Relaxed structures: amorphous SiO2/HfO2 with an oxide layer of 75% W and 25% Ta

Each slab has the added oxide between SiO2 below and HfO2 above. Learned potentials melted, quenched and relaxed it. DFT then relaxed only its middle, for up to 12 steps.

A slab (Hf24O119Si24Ta2W6), relaxed in r2SCAN:
175
Lattice="10.5 0 0 0 10.5 0 0 0 30" pbc="T T F"
O 4.412 6.795 5.127
O 7.144 5.593 5.228
O 6.762 8.245 5.267
O 9.366 8.758 5.275
O 7.743 0.365 5.461
O 1.712 7.989 5.457
Si 6.051 6.814 5.642
O 9.973 4.476 5.71
O 1.966 5.513 5.663
Si 2.872 6.86 5.848
Si 7.913 9.271 5.856
O 7.751 3.126 6.006
Si 8.308 4.665 6.032
O 5.55 1.588 6.137
Si 0.274 8.526 6.095
Si 7.18 1.645 6.336
Si 0.908 4.649 6.569
O 0.64 10.018 6.586
O 3.124 0.401 6.688
O 1.903 3.441 7.092
Si 4.538 0.977 7.255
O 5.881 6.712 7.254
O 10.245 7.582 7.295
O 8.402 5.485 7.429
O 3.268 7.054 7.425
O 7.734 9.245 7.504
Si 1.796 0.036 7.557
O 4.245 4.676 7.63
O 7.498 1.3 7.914
O 0.429 5.288 8.001
Si 4.544 6.226 8.012
Si 3.195 3.532 8.104
Si 9.655 6.299 8.08
O 5.365 10.351 8.105
O 4.045 2.17 8.213
O 1.057 1.199 8.452
Si 6.973 10.341 8.463
O 2.264 9.379 8.603
O 9.109 6.689 9.531
O 2.778 4.17 9.582
O 4.45 6.301 9.618
O 6.942 5.089 9.78
O 1.943 6.755 9.761
Si 1.842 8.373 9.813
Si 0.769 1.482 10.028
O 0.25 3.015 10.148
O 7.148 10.317 10.054
Si 3.062 5.657 10.22
O 0.291 8.687 10.178
Si 7.702 6.469 10.285
O 6.889 7.839 10.275
O 10.094 0.596 10.717
O 2.055 1.296 11.043
O 2.778 8.805 11.063
Si 7.172 9.155 11.187
O 8.426 3.416 11.282
Si 7.187 4.462 11.289
Si 10.175 9.6 11.362
O 0.004 5.47 11.539
W 10.232 3.828 11.76
O 3.23 5.527 11.819
O 7.783 5.906 11.839
O 8.687 9.146 11.8
O 5.873 3.904 11.998
O 6.033 9.225 12.308
Si 2.344 2.006 12.489
O 1.394 3.316 12.497
O 3.898 2.361 12.6
Si 2.258 8.901 12.596
O 0.772 9.575 12.577
O 6.418 1.305 13.139
Si 3.283 6.361 13.2
O 2.058 7.421 13.234
O 4.665 7.201 13.36
O 3.545 9.567 13.352
W 5.534 2.703 13.458
O 9.579 3.586 13.537
Si 5.008 8.806 13.496
O 1.953 1.206 13.862
O 7.006 3.777 14.303
O 3.091 5.338 14.461
O 5.648 9.174 14.917
W 8.592 3.233 15.042
O 4.842 2.526 15.129
O 10.354 10.262 15.246
O 8.179 1.617 15.287
W 0.981 1.007 15.465
O 0.594 5.673 15.553
O 0.073 2.52 15.655
W 2.325 5.3 16.195
O 8.849 4.356 16.496
O 9.329 7.269 16.503
O 3.479 3.994 16.815
Ta 6.063 9.482 16.786
O 4.835 0.571 16.912
O 2.675 6.826 16.947
O 1.897 0.649 16.962
O 7.484 0.01 17.129
Ta 4.83 2.444 17.148
W 9.912 5.816 17.134
O 6.314 3.554 17.179
O 6.626 7.733 17.207
O 1.116 4.49 17.504
O 8.495 5.634 18.605
O 3.454 2.239 18.683
O 0.295 6.458 18.681
O 5.92 1.998 18.919
O 8.46 2.194 18.915
O 0.754 9.212 18.949
O 3.26 9.163 18.855
O 5.869 9.393 18.868
O 0.857 2.126 19.045
Hf 2.004 0.344 19.128
Hf 7.216 3.886 19.112
O 5.967 5.641 19.109
Hf 7.202 7.417 19.134
O 8.414 9.105 19.092
Hf 7.43 0.417 19.236
Hf 2.14 3.768 19.214
O 2.944 5.658 19.2
Hf 2.107 7.547 19.238
Hf 9.895 2.213 20.426
Hf 4.702 2.116 20.531
Hf 4.557 5.679 20.511
Hf 9.875 5.74 20.48
Hf 9.906 9.15 20.463
Hf 4.635 9.23 20.466
O 3.493 0.474 20.604
O 8.796 4.021 20.568
O 8.854 0.456 20.706
O 3.579 3.817 20.718
O 8.734 7.311 20.694
O 3.533 7.496 20.728
O 0.848 4.061 20.782
O 6.04 7.554 20.846
O 0.847 0.378 20.893
O 6.1 0.42 20.937
O 6.125 3.785 20.871
O 0.852 7.421 20.912
O 4.951 2.186 22.583
O 10.205 2.185 22.559
O 4.95 5.685 22.582
O 10.204 5.683 22.559
O 4.95 9.185 22.583
O 10.204 9.184 22.559
O 2.233 2.178 22.768
O 7.478 2.187 22.767
O 2.232 5.68 22.766
O 7.477 5.685 22.767
O 2.233 9.181 22.769
O 7.476 9.186 22.769
Hf 1.119 0.429 23.047
Hf 1.119 3.929 23.044
Hf 1.118 7.43 23.044
Hf 6.363 0.436 23.064
Hf 6.363 3.935 23.065
Hf 6.363 7.434 23.065
Hf 8.955 2.184 24.147
Hf 8.955 5.683 24.147
Hf 8.954 9.184 24.147
Hf 3.699 2.179 24.166
Hf 3.697 5.679 24.164
Hf 3.699 9.179 24.166
O 4.994 0.433 24.539
O 10.246 0.434 24.515
O 4.994 3.933 24.541
O 10.249 3.931 24.515
O 4.994 7.431 24.539
O 10.248 7.435 24.514
O 2.55 0.429 24.587
O 7.807 0.437 24.582
O 2.551 3.929 24.582
O 7.809 3.936 24.583
O 2.55 7.429 24.583
O 7.809 7.434 24.581

A slab (Hf24O119Si24Ta2W6), relaxed in r2SCAN:
175
Lattice="10.5 0 0 0 10.5 0 0 0 30" pbc="T T F"
O 4.008 6.889 5.037
O 0.987 2.714 5.175
O 1.86 5.415 5.163
O 1.375 8.033 5.221
O 0.278 0.039 5.368
O 5.607 4.732 5.407
O 6.736 7.254 5.422
Si 2.464 6.873 5.634
O 9.162 8.438 5.575
Si 5.41 6.345 5.731
O 5.872 1.86 5.758
Si 0.933 4.253 5.797
O 9.908 4.815 5.902
Si 0.179 8.973 5.874
Si 1.073 1.298 6.027
O 6.916 9.828 6.021
O 2.594 0.757 6.248
Si 6.163 3.413 6.225
O 7.766 3.491 6.243
Si 7.649 8.38 6.213
Si 6.219 0.589 6.755
Si 8.824 4.387 7.043
O 1.383 4.031 7.326
O 5.21 6.527 7.33
O 2.664 7.051 7.254
O 4.829 0.07 7.451
O 0.377 8.959 7.473
O 0.527 1.597 7.557
Si 3.307 0.58 7.703
O 5.564 3.476 7.725
O 8.032 5.595 7.723
O 7.77 8.082 7.823
O 7.292 1.156 7.867
Si 3.836 6.4 8.181
O 3.392 2.081 8.325
Si 0.557 3.048 8.305
O 9.531 3.603 8.283
O 3.46 4.846 8.304
Si 7.192 6.729 8.399
Si 4.21 3.451 8.589
O 2.446 10.055 8.665
Si 1.089 9.205 8.937
Si 7.077 0.727 9.506
O 7.447 9.662 9.528
O 4.053 7.097 9.583
O 1.21 3.207 9.733
O 1.649 7.9 9.712
O 6.757 6.997 9.867
O 0.081 9.84 10.036
O 4.789 3.475 10.09
O 5.592 0.61 10.276
O 8.139 1.654 10.264
Si 2.987 7.801 10.645
Si 7.265 8.448 10.575
O 9.783 4.541 11.028
O 8.769 8.128 10.961
O 3.655 9.227 11.018
Si 0.587 3.561 11.209
Si 9.832 9.286 11.4
Si 5.013 10.051 11.449
O 6.821 4.611 11.527
O 0.005 2.106 11.627
Si 5.353 3.931 11.561
O 6.138 8.861 11.616
Si 8.935 1.625 11.726
O 2.594 6.858 11.874
O 1.798 4.278 11.981
O 9.038 0.034 12.05
O 4.338 5.066 12.078
Ta 8.544 4.638 12.48
O 0.165 8.524 12.537
O 5.308 2.686 12.567
Si 2.848 5.388 12.552
O 8.175 2.63 12.678
O 4.761 0.236 12.853
O 8.783 6.413 12.964
O 9.967 4.156 13.666
W 4.854 1.717 14.141
O 2.786 5.461 14.146
W 9.856 7.778 14.134
O 3.261 2.247 14.354
O 8.487 8.678 14.539
O 7.787 4.421 15.092
O 0.633 8.494 15.149
O 5.812 2.8 15.21
O 9.941 6.222 15.162
O 4.958 0.309 15.479
W 9.534 4.394 15.524
O 4.749 7.918 15.573
O 1.105 4.089 15.666
O 9.798 2.48 15.876
W 2.525 5.1 16.016
O 4.21 4.447 16.32
O 2.118 6.748 16.385
W 4.529 9.325 16.522
Ta 6.218 4.2 16.713
O 10.479 10.415 16.844
W 0.484 1.606 16.978
O 2.248 1.854 17.026
O 2.794 9.424 16.96
O 6.896 5.873 17.122
O 9.438 4.92 17.232
Hf 0.995 8.361 17.269
O 7.406 3.06 17.517
O 9.542 7.87 17.599
O 2.146 4.538 17.934
O 5.452 9.153 18.027
Hf 8.39 6.375 18.405
O 7.65 0.614 18.499
O 5.351 3.958 18.529
O 0.002 2.079 18.595
Hf 3.425 3.008 18.697
O 1.771 7.214 18.792
Hf 8.898 9.662 18.843
O 0.62 9.42 18.987
O 4.937 1.58 19.241
Hf 6.959 2.281 19.322
O 7.635 8.134 19.333
O 4.639 6.756 19.437
O 9.999 5.66 19.665
O 7.51 5.133 19.803
Hf 1.588 5.411 19.776
O 2.501 1.788 19.956
Hf 5.635 8.351 20.089
O 3.364 4.367 20.2
O 3.672 9.358 20.233
O 8.727 2.665 20.407
Hf 5.365 5.158 20.447
Hf 1.822 8.63 20.398
O 9.331 0.053 20.48
Hf 0.157 1.5 20.629
Hf 4.143 0.749 20.852
O 0.607 3.592 21
Hf 9.082 4.497 20.991
O 6.161 3.28 21.103
O 5.937 10.289 21.053
O 1.492 6.806 21.208
O 1.35 10.409 21.238
O 6.274 6.818 21.253
O 4.928 1.548 22.776
O 10.179 1.552 22.765
O 4.928 5.048 22.776
O 10.182 5.054 22.762
O 4.925 8.555 22.777
O 10.179 8.562 22.762
O 7.457 1.55 22.97
O 2.21 1.553 22.968
O 2.211 5.05 22.964
O 7.457 5.053 22.962
O 2.208 8.554 22.969
O 7.454 8.553 22.963
Hf 1.096 3.3 23.247
Hf 1.098 6.802 23.245
Hf 1.094 10.304 23.25
Hf 6.343 3.301 23.256
Hf 6.342 6.802 23.257
Hf 6.34 10.301 23.259
Hf 8.933 5.053 24.347
Hf 8.931 8.553 24.348
Hf 3.68 1.549 24.362
Hf 8.934 1.55 24.353
Hf 3.679 5.047 24.36
Hf 3.678 8.551 24.363
O 4.977 3.297 24.732
O 10.227 3.303 24.718
O 4.977 6.8 24.733
O 10.229 6.805 24.715
O 4.976 10.3 24.738
O 10.228 10.304 24.725
O 2.532 3.302 24.783
O 7.787 3.305 24.778
O 2.535 6.799 24.778
O 7.788 6.803 24.776
O 2.533 10.303 24.783
O 7.786 10.3 24.781

A slab (Hf24O119Si24Ta2W6), relaxed in r2SCAN:
175
Lattice="10.5 0 0 0 10.5 0 0 0 31" pbc="T T F"
O 7.545 0.778 5.451
O 10.329 0.141 5.567
O 1.851 8.677 5.679
O 4.796 1.503 5.795
O 2.276 0.732 5.945
O 2.401 5.958 5.897
O 6.737 3.185 5.963
Si 8.825 0.057 6.18
Si 6.364 1.635 6.208
O 4.416 7.71 6.181
O 8.548 8.969 6.175
Si 2.773 7.508 6.333
Si 1.202 10.078 6.273
O 6.147 5.694 6.375
O 2.776 3.269 6.455
Si 3.366 1.736 6.562
O 0.393 4.509 6.911
Si 2.027 4.667 6.865
Si 6.69 4.343 7.076
O 9.346 6.672 7.116
Si 5.548 6.995 7.137
Si 8.456 7.984 7.441
O 8.212 4.478 7.619
O 6.854 7.806 7.649
O 8.913 0.657 7.712
Si 9.656 5.201 7.727
O 6.475 1.238 7.791
O 2.497 7.604 7.932
O 0.888 9.844 7.863
O 3.584 1.217 8.078
O 5.593 3.934 8.218
O 2.55 5.073 8.353
O 4.798 6.534 8.497
O 9.142 8.653 8.745
Si 7.773 1.135 8.774
Si 3.217 6.475 8.843
O 1.287 2.82 9.217
Si 0.05 9.358 9.165
O 10.115 5.268 9.274
Si 2.692 1.927 9.381
O 8.222 2.42 9.617
Si 5.201 3.497 9.794
O 3.657 3.1 9.889
O 7.516 0.008 10.026
O 10.07 0.159 10.036
O 4.999 9.744 10.005
Si 0.541 4.063 10.093
O 0.812 8.413 10.191
O 2.915 6.845 10.348
O 5.792 1.972 10.351
O 2.482 0.733 10.464
Si 5.943 0.398 10.657
O 5.34 4.808 10.711
O 10.085 3.28 11.112
O 1.539 4.825 11.094
Si 8.601 2.713 11.228
Si 8.959 10.384 11.175
O 5.387 7.421 11.437
Si 4.955 8.95 11.512
Si 2.248 6.151 11.66
Si 0.455 8.519 11.785
O 9.315 8.947 11.845
O 7.564 3.645 11.947
Si 2.497 0.063 11.959
O 8.66 1.222 11.975
Si 5.127 5.869 11.972
O 3.487 9.276 12.078
O 5.993 10.155 12.107
O 1.123 7.155 12.344
O 1.078 9.899 12.361
O 3.574 5.815 12.517
O 2.872 1.236 12.981
O 6.202 5.509 13.062
W 7.517 4.319 13.865
O 9.238 4.296 13.932
O 5.906 7.964 14.17
O 3.891 3.466 14.398
O 6.902 2.871 14.54
W 3.089 1.994 14.689
O 1.485 2.26 15.422
O 7.382 5.613 15.404
O 4.161 0.898 15.608
O 4.708 6.047 15.723
W 6.059 7.23 15.705
O 7.714 8.109 16.382
O 2.844 9.186 16.469
O 7.896 0.447 16.643
O 8.359 3.122 16.747
O 5.37 8.637 16.804
O 2.824 3.854 17.088
O 5.761 3.149 17.293
O 0.956 7.337 17.284
W 7.131 1.97 17.42
Hf 1.047 3.127 17.36
Hf 8.155 5.055 17.364
W 3.831 10.249 17.353
Hf 4.426 4.918 17.468
O 10.307 4.747 17.556
Ta 7.126 9.38 17.624
O 5.763 0.377 17.698
O 2.712 1.104 17.745
O 10.255 1.54 17.773
O 6.354 6.011 17.763
O 3.461 6.46 18.17
O 8.884 6.739 18.244
W 0.177 6.554 18.559
O 7.777 1.879 19.073
O 3.825 9.698 19.149
O 8.619 9.917 19.068
O 1.429 2.79 19.316
O 7.816 4.549 19.324
O 6.635 8.497 19.259
Ta 9.819 0.911 19.409
O 4.685 4.688 19.581
O 1.302 5.429 19.618
O 0.994 0.013 19.666
O 4.569 1.878 19.767
Hf 2.772 1.26 19.924
Hf 6.66 6.265 19.889
O 0.164 7.811 19.91
Hf 3.271 6.199 20.083
O 9.757 2.287 20.744
O 5.005 7.153 20.698
O 8.052 7.159 20.937
O 2.655 7.857 21.036
Hf 4.489 9.039 21.031
Hf 7.96 9.056 20.961
Hf 4.781 3.296 21.145
Hf 8.056 3.53 21.111
Hf 1.08 3.842 21.085
Hf 1.087 9.092 21.125
O 6.503 2.402 21.472
O 2.708 2.493 21.468
O 6.412 4.96 21.528
O 6.237 9.926 21.543
O 9.718 10.037 21.5
O 2.834 10.3 21.531
O 9.812 4.734 21.593
O 2.781 4.958 21.614
O 1.043 3.741 23.227
O 4.544 3.741 23.224
O 8.047 3.743 23.222
O 1.036 8.992 23.219
O 4.545 8.991 23.219
O 8.056 8.993 23.219
O 1.044 1.019 23.414
O 4.545 1.016 23.415
O 8.046 1.019 23.411
O 1.042 6.267 23.415
O 4.543 6.266 23.416
O 8.044 6.268 23.411
Hf 9.792 5.15 23.707
Hf 2.791 5.152 23.709
Hf 6.294 5.152 23.706
Hf 2.792 10.405 23.703
Hf 6.297 10.404 23.701
Hf 9.795 10.4 23.704
Hf 1.043 2.485 24.809
Hf 4.545 2.488 24.806
Hf 8.046 2.486 24.804
Hf 1.041 7.739 24.803
Hf 4.544 7.738 24.803
Hf 8.046 7.738 24.802
O 2.794 1.339 25.23
O 6.295 1.339 25.229
O 9.794 1.335 25.232
O 2.794 3.781 25.182
O 6.296 3.78 25.177
O 9.79 3.778 25.18
O 2.792 6.592 25.231
O 6.294 6.59 25.23
O 9.791 6.587 25.231
O 2.79 9.031 25.171
O 6.297 9.031 25.171
O 9.795 9.03 25.182

A slab (Hf24O119Si24Ta2W6), relaxed in r2SCAN:
175
Lattice="10.5 0 0 0 10.5 0 0 0 30" pbc="T T F"
O 3.939 5.173 5.033
O 6.318 6.711 5.01
O 8.316 8.392 5.189
O 9.181 1.003 5.33
O 1.421 1.264 5.264
O 1.202 4.577 5.328
O 3.978 0.631 5.465
O 8.992 4.563 5.527
O 10.44 6.802 5.536
O 5.67 9.144 5.497
O 0.269 9.429 5.465
O 6.534 1.057 5.689
Si 5.37 5.598 5.702
Si 0.126 0.5 5.848
Si 6.825 8.054 5.771
O 6.305 4.277 5.858
Si 2.709 4.539 5.921
Si 9.786 8.22 5.895
Si 10.389 5.257 6.009
Si 5.329 0.082 6.139
Si 2.78 1.459 6.133
O 3.137 3.019 6.218
Si 7.97 1.132 6.412
Si 7.769 4.099 6.516
O 8.038 2.604 7.047
O 4.993 6.322 7.102
O 2.613 5.385 7.305
O 7.034 8.044 7.4
O 0.086 0.824 7.46
O 9.595 8.329 7.51
O 8.042 10.459 7.523
O 2.591 0.856 7.634
O 10.423 5.112 7.644
O 5.168 0.045 7.762
O 7.86 4.992 7.866
Si 3.793 6.082 8.146
Si 8.206 8.943 8.089
Si 1.27 0.757 8.561
O 3.24 7.543 8.6
Si 9.235 4.966 8.736
O 1.493 9.609 8.942
Si 4.902 0.466 9.295
O 4.317 5.231 9.389
O 9.303 3.558 9.531
Si 2.747 8.761 9.554
O 8.115 8.948 9.67
O 4.16 1.864 9.776
O 6.395 0.684 9.902
O 4.015 9.746 9.883
O 9.067 6.052 9.958
O 1.233 1.26 10.069
O 9.402 1.139 10.525
O 6.544 5.907 10.72
Si 5.023 5.368 10.836
Si 9.188 2.704 10.886
O 2.304 8.121 10.96
Si 0.219 0.411 11.134
Si 8.04 6.239 11.217
Si 8.492 9.159 11.226
Si 4.267 2.445 11.31
O 10.111 9.429 11.341
Si 6.787 1.116 11.425
O 4.989 3.882 11.428
O 7.685 2.515 11.524
O 10.453 3.213 11.821
O 4.184 6.385 11.759
O 2.767 2.638 11.898
O 8.189 7.706 11.88
O 7.569 10.284 11.965
O 5.324 1.452 12.103
O 0.84 0.934 12.529
Si 1.274 2.508 12.505
O 8.346 5.241 12.501
W 2.693 7.193 12.593
O 1.428 6.049 12.656
O 2.135 8.953 13.357
O 1.433 3.094 14.006
O 3.427 7.109 14.242
W 8.671 5.205 14.352
O 8.38 10.458 14.741
O 9.511 3.75 14.821
O 9.804 6.449 14.763
W 2.729 8.929 15.126
O 4.344 9.419 15.318
O 7.264 5.392 15.441
W 1.071 3.332 15.795
O 1.806 10.357 15.799
O 7.093 8.157 15.989
W 8.458 9.357 16.04
O 10.1 8.593 16.085
O 2.04 7.659 16.328
O 2.583 2.841 16.475
O 0.868 5.019 16.451
O 0.111 2.067 16.588
Ta 0.338 6.893 16.864
Hf 6.743 6.6 17.227
O 9.025 6.459 17.377
Hf 1.502 0.777 17.64
O 4.862 6.678 17.619
O 8.407 10.243 17.578
O 3.385 10.483 17.946
O 0.691 7.125 18.649
O 0.693 9.884 18.723
O 7.265 7.5 18.898
O 2.281 1.978 19.09
O 7.794 4.817 19.159
O 2.591 4.906 19.244
O 5.29 8.88 19.24
O 7.794 1.611 19.326
O 10.308 1.674 19.257
O 5.101 4.739 19.348
O 10.389 4.781 19.447
Hf 3.878 6.529 19.38
O 4.851 1.375 19.492
Hf 9.098 6.529 19.528
O 2.903 8.389 19.467
Hf 9.157 10.438 19.494
W 3.949 10.042 19.597
Hf 3.784 3.22 19.74
Hf 8.975 3.223 19.769
O 9.476 8.471 19.904
Hf 1.045 8.474 20.502
Hf 6.434 1.406 20.823
Hf 1.185 1.55 20.825
Hf 6.492 4.924 20.822
Ta 1.277 5.03 20.802
Hf 6.622 8.315 20.771
O 7.586 10.113 20.811
O 2.501 10.35 20.805
O 2.307 6.619 20.98
O 7.707 6.582 21.148
O 5.109 6.742 21.062
O 7.609 3.226 21.224
O 2.367 3.347 21.21
O 10.422 6.567 21.235
O 10.448 10.359 21.237
O 5.097 3.16 21.306
O 10.347 3.169 21.322
O 5.098 10.188 21.296
O 1.021 1.442 22.918
O 6.271 1.443 22.92
O 6.271 4.948 22.919
O 1.021 4.952 22.915
O 1.023 8.449 22.917
O 6.272 8.449 22.919
O 3.744 1.452 23.113
O 8.993 1.453 23.113
O 3.744 4.952 23.114
O 8.992 4.952 23.112
O 3.744 8.451 23.112
O 8.995 8.45 23.113
Hf 4.858 3.202 23.406
Hf 10.107 3.203 23.402
Hf 4.859 6.703 23.403
Hf 10.109 6.702 23.4
Hf 4.859 10.202 23.402
Hf 10.11 10.202 23.4
Hf 2.273 1.449 24.502
Hf 7.524 1.449 24.504
Hf 2.272 4.951 24.502
Hf 7.524 4.951 24.504
Hf 7.525 8.45 24.503
Hf 2.273 8.45 24.502
O 0.981 3.203 24.871
O 3.421 3.201 24.929
O 6.231 3.201 24.877
O 8.672 3.203 24.929
O 0.98 6.703 24.874
O 3.421 6.701 24.927
O 6.231 6.705 24.875
O 8.672 6.699 24.928
O 0.98 10.201 24.874
O 3.421 10.201 24.926
O 6.231 10.202 24.875
O 8.672 10.2 24.926

A slab (Hf24O119Si24Ta2W6), relaxed in r2SCAN:
175
Lattice="10.5 0 0 0 10.5 0 0 0 31" pbc="T T F"
O 1.486 5.811 5.418
O 1.448 0.438 5.711
O 2.027 2.975 5.674
O 0.643 8.482 5.774
O 9.312 0.175 6.092
O 3.98 1.221 6.089
Si 1.259 4.335 6.131
O 10.128 4.132 6.17
O 6.756 0.891 6.254
Si 1.515 7.2 6.327
O 5.111 9.277 6.335
Si 0.287 9.986 6.333
Si 2.407 1.551 6.407
O 3.102 7.544 6.54
Si 5.26 0.381 6.66
Si 8.188 0.898 7.066
Si 4.492 8.036 7.218
O 7.865 5.227 7.347
O 8.543 2.497 7.393
Si 9.067 4.085 7.426
O 5.612 6.841 7.414
O 1.867 4.511 7.634
O 0.76 6.857 7.733
O 2.063 1.444 8.038
O 0.387 9.993 7.957
Si 6.961 6.324 8.213
O 5.217 0.581 8.26
O 8.077 10.421 8.412
Si 0.943 5.465 8.554
O 7.754 7.709 8.645
O 10.018 4.666 8.677
O 4.125 8.691 8.675
Si 0.948 0.635 8.958
O 10.362 1.742 9.403
Si 7.712 9.171 9.439
Si 4.861 9.972 9.368
O 6.655 5.41 9.546
O 1.515 5.784 10.019
O 6.238 9.465 10.014
O 8.281 3.275 10.167
O 1.357 10.181 10.225
O 3.996 0.271 10.434
Si 9.682 2.556 10.625
Si 7.119 4.312 10.647
O 8.826 9.525 10.596
O 5.792 3.519 11.151
O 2.206 2.087 11.361
O 0.234 3.509 11.369
O 9.886 6.584 11.403
Si 0.992 6.329 11.466
O 7.371 7.71 11.635
Si 3.312 0.955 11.701
O 9.23 1.448 11.716
O 1.641 7.829 11.685
Si 1.403 9.431 11.668
O 7.771 5.063 11.937
Si 9.124 10.358 11.922
Si 8.377 6.57 11.956
Si 1.721 3.554 12.163
O 3.356 4.021 12.262
Si 4.764 3.288 12.369
O 0.023 9.759 12.482
O 2.608 10.197 12.474
O 4.476 1.695 12.594
O 1.363 5.217 12.579
O 8.102 10.364 13.22
O 5.271 9.686 13.536
O 1.377 2.63 13.72
O 5.513 3.858 13.718
O 8.617 6.712 13.7
Si 8.018 0.683 14.584
O 7.216 2.091 14.711
O 1.404 10.142 14.711
Si 6.466 3.495 14.916
O 9.534 1.036 15.131
Ta 0.841 1.546 15.083
O 7.61 4.698 15.146
O 6.43 7.585 15.055
W 5.494 9.327 15.146
W 7.894 6.503 15.287
O 3.619 8.582 15.494
O 7.173 10.135 15.552
O 4.732 0.275 16.085
W 2.229 9.544 16.232
O 5.602 3.646 16.303
O 9.252 7.123 16.28
O 0.632 3.047 16.411
O 1.967 0.881 16.604
O 0.938 8.471 16.827
O 6.983 6.269 17.236
O 5.482 8.534 17.453
O 10.186 5.221 17.636
O 8.917 2.461 17.761
O 4.557 5.56 18.005
W 10.382 7.029 18.009
Hf 4.948 0.398 18.081
W 10.481 3.29 18.095
Ta 5.089 3.598 18.108
O 3.13 9.624 18.06
O 6.276 1.973 18.161
O 3.768 2.228 18.161
W 5.746 6.987 18.262
O 1.616 6.796 18.497
O 9.292 8.568 18.484
O 0.866 1.906 18.849
O 6.402 10.285 19.441
O 6.38 4.033 19.494
Hf 7.776 2.329 19.573
O 1.338 4.167 19.55
O 9.846 6.617 19.722
O 6.821 7.423 19.7
O 9.266 3.691 19.773
O 4.263 7.374 19.799
O 4.042 0.522 19.992
O 8.88 0.597 19.993
O 3.859 3.97 19.973
Hf 8.067 9.221 19.967
Hf 2.602 2.176 20.15
Hf 2.899 9.167 20.073
Hf 2.587 5.765 20.186
O 1.542 0.023 20.557
O 1.776 7.742 20.831
O 6.456 2.1 21.216
Hf 10.357 0.672 21.43
Hf 5.349 3.962 21.443
Hf 10.397 3.994 21.42
Hf 5.456 0.324 21.473
O 1.151 2.339 21.535
Hf 10.484 7.173 21.54
Hf 5.513 7.316 21.528
O 9.475 9.1 21.633
O 1.266 5.516 21.684
O 6.419 5.611 21.71
O 6.671 9.132 21.674
O 4.028 9.186 21.841
O 3.919 2.196 21.897
O 3.915 5.74 21.86
O 9.161 2.272 21.958
O 9.236 5.638 22.011
O 5.101 0.422 23.571
O 10.348 0.432 23.559
O 5.105 3.925 23.569
O 10.35 3.929 23.562
O 5.105 7.417 23.574
O 10.352 7.426 23.563
O 2.574 0.418 23.755
O 7.82 0.432 23.763
O 2.574 3.917 23.757
O 7.822 3.934 23.768
O 2.578 7.416 23.762
O 7.823 7.429 23.766
Hf 3.69 2.169 24.048
Hf 8.936 2.182 24.047
Hf 8.935 9.181 24.046
Hf 3.692 5.665 24.052
Hf 8.938 5.681 24.052
Hf 3.691 9.168 24.053
Hf 1.101 0.42 25.143
Hf 1.102 3.918 25.146
Hf 1.103 7.418 25.147
Hf 6.352 0.427 25.156
Hf 6.351 3.928 25.158
Hf 6.354 7.425 25.161
O 5.058 2.177 25.525
O 10.308 2.177 25.519
O 5.055 5.669 25.534
O 10.306 5.676 25.525
O 5.055 9.175 25.532
O 10.305 9.181 25.517
O 2.25 2.166 25.57
O 7.501 2.179 25.578
O 2.247 5.665 25.571
O 7.5 5.681 25.584
O 2.246 9.167 25.57
O 7.497 9.179 25.576
